Relaxed structures from a DFT study of Cl at the Σ13 (510)[001] symmetric tilt grain boundary in fcc Cu

They can include metastable forms and reference structures, such as a clean host or a free molecule. Learned potentials proposed many of the starting structures, and made any amorphous part.

A slab (1 Cl and 204 Cu atoms), relaxed in r2SCAN with the first 36 atoms held:
205
Lattice="10.727 0 0 0 9.1162 0 0 0 36.42" pbc="T T F"
Cu 0.897 6.409 17.013
Cu 4.473 6.409 17.013
Cu 8.048 6.409 17.013
Cu 2.685 8.138 17.146
Cu 6.261 8.138 17.146
Cu 9.836 8.138 17.146
Cu 0.897 0.931 17.391
Cu 4.473 0.931 17.391
Cu 8.048 0.931 17.391
Cu 2.685 2.721 17.74
Cu 6.261 2.721 17.74
Cu 9.836 2.721 17.74
Cu 2.685 0.624 18.911
Cu 6.261 0.624 18.911
Cu 9.836 0.624 18.911
Cu 0.897 4.307 18.859
Cu 4.473 4.307 18.859
Cu 8.048 4.307 18.859
Cu 2.685 6.146 18.915
Cu 6.261 6.146 18.915
Cu 9.836 6.146 18.915
Cu 0.897 7.982 18.912
Cu 4.473 7.982 18.912
Cu 8.048 7.982 18.912
Cu 2.685 2.747 20.052
Cu 6.261 2.747 20.052
Cu 9.836 2.747 20.052
Cu 0.897 0.942 20.418
Cu 4.473 0.942 20.418
Cu 8.048 0.942 20.418
Cu 2.685 8.139 20.676
Cu 6.261 8.139 20.676
Cu 9.836 8.139 20.676
Cu 0.897 6.412 20.809
Cu 4.473 6.412 20.809
Cu 8.048 6.412 20.809
Cl 9.846 8.934 4.882
Cu 0.873 8.632 6.404
Cu 8.089 8.631 6.404
Cu 4.479 8.666 6.487
Cu 9.843 1.351 6.724
Cu 2.688 1.246 6.803
Cu 6.271 1.246 6.802
Cu 0.935 3.011 7.126
Cu 4.479 2.982 7.113
Cu 8.024 3.01 7.126
Cu 2.703 4.741 7.438
Cu 6.257 4.74 7.437
Cu 9.843 4.712 7.437
Cu 0.891 6.469 7.736
Cu 4.48 6.49 7.721
Cu 8.067 6.47 7.736
Cu 2.648 8.2 8.022
Cu 6.311 8.202 8.021
Cu 9.843 8.222 8.135
Cu 0.894 0.885 8.46
Cu 4.479 0.89 8.483
Cu 8.065 0.886 8.459
Cu 9.842 2.638 8.796
Cu 2.698 2.659 8.826
Cu 6.261 2.658 8.825
Cu 4.48 4.418 9.143
Cu 0.908 4.413 9.151
Cu 8.051 4.413 9.151
Cu 9.843 6.139 9.485
Cu 2.696 6.157 9.48
Cu 6.263 6.157 9.48
Cu 0.91 7.899 9.844
Cu 4.48 7.904 9.817
Cu 8.049 7.899 9.843
Cu 2.691 0.537 10.211
Cu 6.268 0.537 10.211
Cu 9.844 0.548 10.222
Cu 0.906 2.299 10.57
Cu 4.48 2.299 10.573
Cu 8.052 2.299 10.569
Cu 2.694 4.048 10.916
Cu 6.266 4.048 10.916
Cu 9.843 4.035 10.905
Cu 0.905 5.786 11.246
Cu 4.479 5.788 11.246
Cu 8.054 5.787 11.246
Cu 2.696 7.538 11.578
Cu 6.262 7.538 11.578
Cu 9.842 7.536 11.583
Cu 0.903 0.185 11.955
Cu 4.478 0.184 11.956
Cu 8.053 0.185 11.954
Cu 2.691 1.946 12.333
Cu 6.265 1.946 12.332
Cu 9.841 1.949 12.334
Cu 0.902 3.701 12.684
Cu 4.477 3.701 12.684
Cu 8.052 3.701 12.684
Cu 2.688 5.444 13.009
Cu 6.266 5.444 13.009
Cu 9.84 5.441 13.003
Cu 0.901 7.18 13.334
Cu 4.476 7.18 13.33
Cu 8.051 7.18 13.334
Cu 2.687 8.922 13.688
Cu 6.264 8.923 13.688
Cu 9.839 8.922 13.689
Cu 0.9 1.59 14.062
Cu 4.476 1.591 14.065
Cu 8.051 1.59 14.062
Cu 2.688 3.385 14.447
Cu 6.263 3.385 14.447
Cu 9.839 3.385 14.446
Cu 0.899 5.127 14.801
Cu 4.475 5.127 14.8
Cu 8.051 5.127 14.801
Cu 2.687 6.803 15.112
Cu 6.261 6.803 15.111
Cu 9.838 6.802 15.109
Cu 0.898 8.531 15.428
Cu 4.474 8.531 15.425
Cu 8.05 8.531 15.428
Cu 2.686 1.22 15.745
Cu 6.262 1.22 15.744
Cu 9.837 1.22 15.746
Cu 0.897 3.084 16.148
Cu 8.05 3.084 16.148
Cu 4.474 3.086 16.152
Cu 2.684 4.819 16.667
Cu 6.261 4.819 16.667
Cu 9.836 4.819 16.668
Cu 2.685 4.825 21.163
Cu 6.26 4.825 21.164
Cu 9.835 4.826 21.162
Cu 0.898 3.094 21.657
Cu 4.473 3.092 21.659
Cu 8.049 3.093 21.658
Cu 2.685 1.237 22.055
Cu 6.261 1.237 22.055
Cu 9.836 1.237 22.054
Cu 0.898 8.541 22.383
Cu 4.473 8.541 22.384
Cu 8.049 8.541 22.383
Cu 2.685 6.807 22.714
Cu 6.261 6.807 22.714
Cu 9.836 6.807 22.715
Cu 0.897 5.13 23.021
Cu 4.473 5.13 23.021
Cu 8.049 5.13 23.021
Cu 2.685 3.392 23.365
Cu 6.262 3.392 23.365
Cu 9.837 3.392 23.364
Cu 0.898 1.601 23.74
Cu 4.474 1.601 23.742
Cu 8.05 1.601 23.741
Cu 2.687 8.938 24.113
Cu 6.263 8.937 24.113
Cu 9.838 8.938 24.112
Cu 0.899 7.186 24.481
Cu 4.475 7.186 24.48
Cu 8.051 7.186 24.481
Cu 2.687 5.441 24.822
Cu 6.263 5.441 24.822
Cu 9.839 5.441 24.822
Cu 0.9 3.707 25.14
Cu 4.476 3.707 25.139
Cu 8.052 3.707 25.14
Cu 2.688 1.966 25.477
Cu 6.265 1.966 25.477
Cu 9.84 1.966 25.477
Cu 0.9 0.204 25.846
Cu 4.476 0.203 25.846
Cu 8.052 0.204 25.846
Cu 2.689 7.545 26.22
Cu 6.264 7.544 26.22
Cu 9.84 7.545 26.219
Cu 0.9 5.792 26.583
Cu 4.476 5.792 26.582
Cu 8.052 5.792 26.583
Cu 2.688 4.057 26.928
Cu 6.264 4.057 26.928
Cu 9.84 4.057 26.929
Cu 0.901 2.326 27.253
Cu 4.476 2.326 27.253
Cu 8.052 2.325 27.254
Cu 2.688 0.57 27.579
Cu 6.263 0.57 27.58
Cu 9.839 0.57 27.58
Cu 0.9 7.916 27.935
Cu 4.476 7.915 27.936
Cu 8.052 7.915 27.935
Cu 2.687 6.1 28.363
Cu 6.262 6.1 28.363
Cu 9.838 6.1 28.363
Cu 0.9 4.377 28.701
Cu 4.475 4.377 28.701
Cu 8.051 4.377 28.7
Cu 2.688 2.634 28.97
Cu 6.263 2.634 28.969
Cu 9.839 2.634 28.97
Cu 0.9 0.898 29.287
Cu 4.476 0.898 29.287
Cu 8.051 0.898 29.287
Cu 2.688 8.278 29.613
Cu 6.263 8.278 29.614
Cu 9.839 8.278 29.613
Cu 0.899 6.571 29.937
Cu 4.475 6.572 29.938
Cu 8.051 6.571 29.937

A slab (1 Cl and 203 Cu atoms), relaxed in r2SCAN with the first 36 atoms held:
204
Lattice="10.727 0 0 0 9.1162 0 0 0 36.42" pbc="T T F"
Cu 0.897 6.409 17.013
Cu 4.473 6.409 17.013
Cu 8.048 6.409 17.013
Cu 2.685 8.138 17.146
Cu 6.261 8.138 17.146
Cu 9.836 8.138 17.146
Cu 0.897 0.931 17.391
Cu 4.473 0.931 17.391
Cu 8.048 0.931 17.391
Cu 2.685 2.721 17.74
Cu 6.261 2.721 17.74
Cu 9.836 2.721 17.74
Cu 2.685 0.624 18.911
Cu 6.261 0.624 18.911
Cu 9.836 0.624 18.911
Cu 0.897 4.307 18.859
Cu 4.473 4.307 18.859
Cu 8.048 4.307 18.859
Cu 2.685 6.146 18.915
Cu 6.261 6.146 18.915
Cu 9.836 6.146 18.915
Cu 0.897 7.982 18.912
Cu 4.473 7.982 18.912
Cu 8.048 7.982 18.912
Cu 2.685 2.747 20.052
Cu 6.261 2.747 20.052
Cu 9.836 2.747 20.052
Cu 0.897 0.942 20.418
Cu 4.473 0.942 20.418
Cu 8.048 0.942 20.418
Cu 2.685 8.139 20.676
Cu 6.261 8.139 20.676
Cu 9.836 8.139 20.676
Cu 0.897 6.412 20.809
Cu 4.473 6.412 20.809
Cu 8.048 6.412 20.809
Cu 0.903 8.667 6.486
Cu 4.478 8.668 6.486
Cu 8.054 8.667 6.487
Cu 2.691 1.254 6.796
Cu 6.266 1.254 6.797
Cu 9.842 1.254 6.796
Cu 0.903 2.987 7.111
Cu 4.479 2.987 7.111
Cu 8.055 2.987 7.111
Cu 2.691 4.728 7.429
Cu 6.267 4.728 7.429
Cu 9.843 4.728 7.429
Cu 0.903 6.477 7.714
Cu 4.479 6.477 7.715
Cu 8.055 6.477 7.714
Cu 2.69 8.204 8.065
Cu 6.266 8.204 8.064
Cu 9.842 8.204 8.064
Cu 0.903 0.899 8.486
Cu 4.479 0.899 8.485
Cu 8.055 0.899 8.486
Cu 2.691 2.661 8.822
Cu 6.267 2.662 8.823
Cu 9.843 2.662 8.822
Cu 0.904 4.414 9.138
Cu 4.479 4.414 9.139
Cu 8.055 4.414 9.138
Cu 2.691 6.15 9.475
Cu 6.267 6.151 9.474
Cu 9.843 6.15 9.475
Cu 0.904 7.896 9.841
Cu 4.479 7.897 9.841
Cu 8.055 7.896 9.841
Cu 2.692 0.539 10.215
Cu 6.267 0.539 10.215
Cu 9.843 0.539 10.215
Cu 0.903 2.304 10.575
Cu 4.479 2.303 10.574
Cu 8.055 2.304 10.575
Cu 2.692 4.048 10.914
Cu 6.268 4.048 10.914
Cu 9.843 4.048 10.914
Cu 0.904 5.785 11.241
Cu 4.479 5.785 11.241
Cu 8.055 5.785 11.241
Cu 2.691 7.535 11.583
Cu 6.266 7.535 11.583
Cu 9.842 7.535 11.583
Cu 0.902 0.185 11.956
Cu 4.478 0.185 11.957
Cu 8.053 0.185 11.957
Cu 2.69 1.948 12.334
Cu 6.265 1.948 12.333
Cu 9.841 1.948 12.334
Cu 0.901 3.702 12.684
Cu 4.477 3.702 12.684
Cu 8.052 3.702 12.684
Cu 2.689 5.444 13.007
Cu 6.264 5.444 13.008
Cu 9.84 5.444 13.007
Cu 0.9 7.179 13.334
Cu 4.476 7.179 13.334
Cu 8.052 7.179 13.334
Cu 2.688 8.923 13.688
Cu 6.263 8.923 13.688
Cu 9.839 8.923 13.687
Cu 0.9 1.592 14.065
Cu 4.475 1.591 14.067
Cu 8.051 1.592 14.065
Cu 2.688 3.384 14.447
Cu 6.263 3.384 14.447
Cu 9.839 3.385 14.447
Cu 0.899 5.127 14.799
Cu 4.475 5.127 14.8
Cu 8.051 5.127 14.799
Cu 2.686 6.802 15.112
Cu 6.262 6.803 15.112
Cu 9.838 6.802 15.112
Cu 0.898 8.531 15.427
Cu 4.474 8.531 15.427
Cu 8.05 8.531 15.427
Cu 2.686 1.22 15.746
Cu 6.262 1.22 15.746
Cu 9.837 1.22 15.745
Cu 0.898 3.086 16.151
Cu 4.473 3.086 16.153
Cu 8.05 3.086 16.151
Cu 2.684 4.819 16.667
Cu 6.261 4.819 16.666
Cu 9.836 4.819 16.666
Cu 2.687 4.826 21.166
Cu 6.26 4.826 21.166
Cu 9.835 4.825 21.164
Cu 0.896 3.095 21.654
Cu 4.474 3.094 21.66
Cu 8.049 3.094 21.658
Cu 2.685 1.238 22.054
Cu 6.262 1.239 22.056
Cu 9.836 1.236 22.056
Cu 0.897 8.54 22.386
Cu 4.474 8.542 22.385
Cu 8.05 8.541 22.387
Cu 2.684 6.808 22.711
Cu 6.263 6.808 22.715
Cu 9.835 6.808 22.711
Cu 0.895 5.133 23.015
Cu 4.474 5.134 23.024
Cu 8.051 5.132 23.02
Cu 2.683 3.394 23.362
Cu 6.265 3.395 23.367
Cu 9.837 3.39 23.368
Cu 0.896 1.603 23.738
Cu 4.474 1.601 23.742
Cu 8.054 1.603 23.743
Cu 2.684 8.938 24.112
Cu 6.266 8.938 24.114
Cu 9.84 8.937 24.118
Cu 0.897 7.183 24.483
Cu 4.472 7.187 24.48
Cu 8.056 7.187 24.487
Cu 2.684 5.447 24.822
Cu 6.269 5.447 24.824
Cu 9.843 5.445 24.821
Cu 0.898 3.715 25.132
Cu 4.473 3.712 25.132
Cu 8.059 3.712 25.139
Cu 2.685 1.968 25.472
Cu 6.267 1.966 25.471
Cu 9.843 1.956 25.492
Cu 0.899 0.2 25.847
Cu 4.474 0.202 25.843
Cu 8.061 0.199 25.854
Cu 2.674 7.547 26.223
Cu 6.268 7.549 26.22
Cu 9.848 7.55 26.228
Cu 0.899 5.805 26.601
Cu 4.481 5.798 26.578
Cu 8.057 5.799 26.584
Cu 2.689 4.069 26.917
Cu 6.263 4.058 26.912
Cu 9.838 4.063 26.925
Cu 0.9 2.32 27.232
Cu 4.474 2.331 27.237
Cu 8.057 2.326 27.242
Cu 9.848 0.53 27.625
Cu 2.686 0.568 27.571
Cu 6.263 0.572 27.568
Cu 4.467 7.909 27.923
Cu 0.888 7.88 28.002
Cu 8.068 7.903 27.965
Cu 9.851 6.129 28.346
Cu 2.652 6.118 28.368
Cu 6.295 6.099 28.36
Cu 0.895 4.363 28.638
Cu 4.466 4.392 28.679
Cu 8.062 4.382 28.679
Cu 2.693 2.648 28.952
Cu 9.842 2.628 28.955
Cu 6.255 2.653 28.953
Cu 0.93 0.916 29.265
Cu 4.479 0.919 29.274
Cu 8.023 0.927 29.265
Cu 2.714 8.295 29.588
Cu 6.237 8.289 29.586
Cu 9.875 8.342 29.723
Cu 4.494 6.561 29.907
Cu 7.998 6.524 30.013
Cl 9.319 7.281 31.629

A slab (1 Cl and 204 Cu atoms), relaxed in r2SCAN with the first 36 atoms held:
205
Lattice="10.727 0 0 0 9.1162 0 0 0 36.42" pbc="T T F"
Cu 0.897 6.409 17.013
Cu 4.473 6.409 17.013
Cu 8.048 6.409 17.013
Cu 2.685 8.138 17.146
Cu 6.261 8.138 17.146
Cu 9.836 8.138 17.146
Cu 0.897 0.931 17.391
Cu 4.473 0.931 17.391
Cu 8.048 0.931 17.391
Cu 2.685 2.721 17.74
Cu 6.261 2.721 17.74
Cu 9.836 2.721 17.74
Cu 2.685 0.624 18.911
Cu 6.261 0.624 18.911
Cu 9.836 0.624 18.911
Cu 0.897 4.307 18.859
Cu 4.473 4.307 18.859
Cu 8.048 4.307 18.859
Cu 2.685 6.146 18.915
Cu 6.261 6.146 18.915
Cu 9.836 6.146 18.915
Cu 0.897 7.982 18.912
Cu 4.473 7.982 18.912
Cu 8.048 7.982 18.912
Cu 2.685 2.747 20.052
Cu 6.261 2.747 20.052
Cu 9.836 2.747 20.052
Cu 0.897 0.942 20.418
Cu 4.473 0.942 20.418
Cu 8.048 0.942 20.418
Cu 2.685 8.139 20.676
Cu 6.261 8.139 20.676
Cu 9.836 8.139 20.676
Cu 0.897 6.412 20.809
Cu 4.473 6.412 20.809
Cu 8.048 6.412 20.809
Cu 0.903 8.667 6.488
Cu 4.479 8.667 6.488
Cu 8.054 8.666 6.488
Cu 2.691 1.254 6.797
Cu 6.266 1.253 6.798
Cu 9.842 1.253 6.798
Cu 0.903 2.987 7.112
Cu 4.479 2.987 7.113
Cu 8.054 2.987 7.113
Cu 2.691 4.728 7.43
Cu 6.267 4.727 7.43
Cu 9.842 4.728 7.43
Cu 0.903 6.476 7.716
Cu 4.479 6.476 7.715
Cu 8.054 6.476 7.715
Cu 2.691 8.204 8.066
Cu 6.266 8.204 8.066
Cu 9.842 8.203 8.065
Cu 0.903 0.899 8.487
Cu 4.479 0.899 8.487
Cu 8.054 0.899 8.487
Cu 2.691 2.661 8.823
Cu 6.267 2.661 8.824
Cu 9.843 2.661 8.823
Cu 0.904 4.413 9.139
Cu 4.479 4.413 9.14
Cu 8.055 4.413 9.14
Cu 2.692 6.15 9.475
Cu 6.267 6.15 9.476
Cu 9.843 6.15 9.475
Cu 0.904 7.896 9.842
Cu 4.479 7.896 9.841
Cu 8.055 7.896 9.841
Cu 2.692 0.539 10.216
Cu 6.267 0.538 10.216
Cu 9.843 0.538 10.216
Cu 0.903 2.304 10.576
Cu 4.479 2.303 10.576
Cu 8.055 2.303 10.576
Cu 2.692 4.048 10.915
Cu 6.268 4.048 10.915
Cu 9.843 4.048 10.915
Cu 0.903 5.785 11.241
Cu 4.479 5.785 11.242
Cu 8.055 5.785 11.242
Cu 2.691 7.535 11.584
Cu 6.266 7.535 11.584
Cu 9.842 7.535 11.584
Cu 0.902 0.185 11.958
Cu 4.477 0.185 11.958
Cu 8.053 0.185 11.957
Cu 2.689 1.948 12.335
Cu 6.265 1.947 12.334
Cu 9.841 1.948 12.335
Cu 0.901 3.702 12.686
Cu 4.476 3.702 12.685
Cu 8.053 3.702 12.685
Cu 2.688 5.444 13.008
Cu 6.264 5.443 13.008
Cu 9.84 5.444 13.008
Cu 0.9 7.178 13.334
Cu 4.476 7.178 13.334
Cu 8.052 7.178 13.334
Cu 2.688 8.923 13.688
Cu 6.263 8.922 13.688
Cu 9.839 8.923 13.688
Cu 0.9 1.591 14.066
Cu 4.476 1.591 14.066
Cu 8.051 1.591 14.066
Cu 2.688 3.385 14.448
Cu 6.263 3.384 14.448
Cu 9.839 3.385 14.448
Cu 0.899 5.127 14.801
Cu 4.475 5.127 14.8
Cu 8.05 5.127 14.8
Cu 2.687 6.803 15.112
Cu 6.262 6.802 15.112
Cu 9.838 6.803 15.112
Cu 0.898 8.531 15.427
Cu 4.474 8.531 15.427
Cu 8.05 8.531 15.427
Cu 2.686 1.22 15.746
Cu 6.262 1.22 15.745
Cu 9.837 1.22 15.746
Cu 0.898 3.086 16.152
Cu 4.473 3.086 16.152
Cu 8.049 3.086 16.152
Cu 2.685 4.819 16.667
Cu 6.26 4.819 16.666
Cu 9.836 4.819 16.667
Cu 2.684 4.826 21.162
Cu 6.26 4.825 21.169
Cu 9.836 4.826 21.162
Cu 0.898 3.094 21.656
Cu 4.472 3.094 21.658
Cu 8.051 3.093 21.659
Cu 2.684 1.239 22.056
Cu 6.261 1.237 22.054
Cu 9.837 1.238 22.055
Cu 0.898 8.542 22.384
Cu 4.472 8.541 22.382
Cu 8.051 8.541 22.382
Cu 2.683 6.807 22.713
Cu 6.261 6.807 22.713
Cu 9.838 6.807 22.714
Cu 0.897 5.129 23.023
Cu 4.469 5.132 23.022
Cu 8.052 5.131 23.022
Cu 2.683 3.393 23.367
Cu 6.262 3.392 23.362
Cu 9.841 3.393 23.366
Cu 0.898 1.605 23.743
Cu 4.473 1.6 23.74
Cu 8.051 1.6 23.74
Cu 2.686 8.937 24.112
Cu 6.263 8.936 24.112
Cu 9.84 8.937 24.113
Cu 0.9 7.188 24.485
Cu 4.478 7.188 24.48
Cu 8.047 7.188 24.48
Cu 2.685 5.444 24.824
Cu 6.264 5.445 24.817
Cu 9.842 5.444 24.823
Cu 4.476 3.707 25.132
Cu 8.053 3.707 25.133
Cu 0.901 3.702 25.152
Cu 2.688 1.96 25.479
Cu 6.265 1.962 25.472
Cu 9.841 1.96 25.48
Cu 0.901 0.208 25.846
Cu 4.472 0.201 25.847
Cu 8.056 0.201 25.847
Cu 2.691 7.547 26.217
Cu 9.838 7.547 26.217
Cu 6.265 7.551 26.232
Cu 0.901 5.791 26.586
Cu 4.474 5.796 26.575
Cu 8.055 5.795 26.575
Cu 2.69 4.055 26.918
Cu 6.265 4.056 26.913
Cu 9.838 4.055 26.919
Cu 4.477 2.323 27.241
Cu 8.052 2.323 27.241
Cu 0.901 2.32 27.273
Cu 2.678 0.559 27.599
Cu 6.264 0.565 27.572
Cu 9.85 0.559 27.6
Cu 0.9 7.907 27.924
Cu 4.453 7.918 27.955
Cu 8.075 7.918 27.955
Cu 6.264 6.101 28.337
Cu 2.685 6.105 28.359
Cu 9.841 6.105 28.359
Cu 0.9 4.388 28.7
Cu 4.48 4.375 28.682
Cu 8.048 4.375 28.683
Cu 2.702 2.645 28.961
Cu 6.264 2.639 28.956
Cu 9.826 2.646 28.962
Cu 0.9 0.945 29.319
Cu 4.49 0.912 29.279
Cu 8.038 0.911 29.278
Cu 6.264 8.274 29.609
Cu 2.724 8.292 29.676
Cu 9.804 8.291 29.676
Cu 4.502 6.54 29.928
Cu 8.026 6.54 29.929
Cu 0.9 6.502 29.973
Cl 0.905 8.369 31.373
